Relaxed point defects in Zn16Mg2P6Se9 (C222)

Each is one defect in a periodic cell, named by the atoms that it adds and removes. Nearby atoms may have rearranged, and its site needn't be the most stable one. Unless it was free, the lattice is the bulk crystal's, which may come from another functional.

One Zn vacancy (Mg8P24Se36Zn63), relaxed in r2SCAN+rVV10:
131
Lattice="-2.8533 -8.5567 0 -17.1197 -17.1134 0 0 0 -27.9432" pbc="T T T"
Se -17.115 -22.81 -27.897
Se -8.56 -8.557 -27.922
Se -2.858 -2.86 -27.897
Se 0 0 -27.93
Zn -9.971 -15.663 -26.563
Zn -10.002 -10.007 -26.563
Zn -18.561 -24.242 -26.52
Zn -15.682 -21.373 -26.498
Zn -4.291 -4.297 -26.498
Zn -1.412 -1.429 -26.52
Se -14.266 -17.139 -25.172
Se -5.707 -8.531 -25.172
Se -17.113 -19.951 -25.108
Se -11.363 -14.246 -25.141
Se -8.61 -11.424 -25.141
Se -2.86 -5.719 -25.108
Zn -12.832 -15.685 -23.817
Zn -7.141 -9.985 -23.817
Zn -15.661 -18.522 -23.725
Zn -9.987 -12.835 -23.662
Zn -4.312 -7.148 -23.725
Zn -1.427 -4.278 -23.673
P -14.254 -14.332 -22.519
P -5.719 -11.338 -22.519
P -8.56 -8.557 -22.446
P -14.341 -20.016 -22.311
P -5.632 -5.654 -22.311
P 0 0 -22.298
Zn -18.509 -24.117 -21.153
Zn -15.944 -21.41 -21.195
Zn -12.868 -18.553 -21.168
Zn -7.105 -7.117 -21.168
Zn -4.029 -4.261 -21.195
Zn -1.464 -1.553 -21.153
Mg -12.859 -15.71 -20.854
Mg -7.114 -9.961 -20.854
Mg -15.832 -18.671 -20.689
Mg -4.141 -6.999 -20.689
Zn -9.987 -12.835 -20.581
P -17.698 -20.547 -19.582
P -2.275 -5.123 -19.582
P -14.334 -17.182 -19.483
P -11.409 -14.266 -19.493
P -8.564 -11.405 -19.493
P -5.639 -8.488 -19.483
Zn -18.464 -24.151 -18.181
Zn -15.799 -21.484 -18.186
Zn -4.174 -4.186 -18.186
Zn -1.509 -1.519 -18.181
Zn -9.995 -15.679 -18.149
Zn -9.978 -9.991 -18.149
Se 0 0 -16.903
Se -14.341 -19.995 -16.838
Se -5.632 -5.675 -16.838
Se -14.253 -14.292 -16.654
Se -5.72 -11.378 -16.654
Se -8.56 -8.557 -16.744
Zn -9.987 -12.835 -15.458
Zn -15.702 -18.517 -15.439
Zn -4.271 -7.153 -15.439
Zn -12.805 -15.725 -15.309
Zn -7.168 -9.945 -15.309
Zn -1.427 -4.278 -15.311
Se -17.103 -19.932 -13.989
Se -14.285 -17.14 -13.983
Se -11.378 -14.247 -13.993
Se -8.595 -11.423 -13.993
Se -5.688 -8.53 -13.983
Se -2.87 -5.738 -13.989
Zn -15.7 -15.702 -12.585
Zn -12.824 -12.823 -12.605
Zn -7.149 -12.847 -12.605
Zn -9.999 -9.995 -12.58
Zn -4.273 -9.969 -12.585
Zn -7.121 -7.119 -12.58
Se -17.119 -22.813 -11.228
Se -8.561 -14.256 -11.187
Se -11.412 -11.415 -11.187
Se -8.56 -8.557 -11.212
Se -2.854 -2.857 -11.228
Se 0 0 -11.179
Zn -15.687 -18.544 -9.79
Zn -12.846 -15.681 -9.816
Zn -9.987 -12.835 -9.787
Zn -7.127 -9.989 -9.816
Zn -4.286 -7.126 -9.79
Zn -1.427 -4.278 -9.82
P -17.093 -20.004 -8.45
P -14.26 -17.108 -8.464
P -5.713 -8.562 -8.464
P -2.88 -5.666 -8.45
P -11.45 -14.232 -8.448
P -8.523 -11.438 -8.448
Zn -15.698 -21.395 -7.288
Zn -4.275 -4.275 -7.288
Mg -18.55 -24.235 -7.127
Mg -9.994 -15.682 -7.126
Mg -9.979 -9.989 -7.126
Mg -1.423 -1.435 -7.127
Zn -15.689 -18.555 -6.781
Zn -12.843 -15.672 -6.775
Zn -9.987 -12.835 -6.762
Zn -7.13 -9.998 -6.775
Zn -4.284 -7.115 -6.781
Zn -1.427 -4.278 -6.762
P -17.111 -22.806 -5.523
P -8.551 -14.251 -5.525
P -11.422 -11.419 -5.525
P -8.56 -8.557 -5.502
P -2.862 -2.864 -5.523
P 0 0 -5.507
Zn -15.696 -21.391 -4.187
Zn -4.277 -4.279 -4.187
Zn -12.849 -18.542 -4.143
Zn -15.682 -15.678 -4.145
Zn -4.291 -9.992 -4.145
Zn -7.124 -7.128 -4.143
Se -17.124 -19.975 -2.77
Se -14.266 -17.109 -2.756
Se -11.422 -14.261 -2.775
Se -8.551 -11.409 -2.775
Se -5.707 -8.561 -2.756
Se -2.849 -5.695 -2.77
Zn -15.704 -18.541 -1.38
Zn -12.841 -15.677 -1.359
Zn -9.987 -12.835 -1.395
Zn -7.132 -9.993 -1.359
Zn -4.269 -7.129 -1.38
Zn -1.427 -4.278 -1.355
Se -8.548 -14.247 -0.009
Se -11.425 -11.423 -0.009
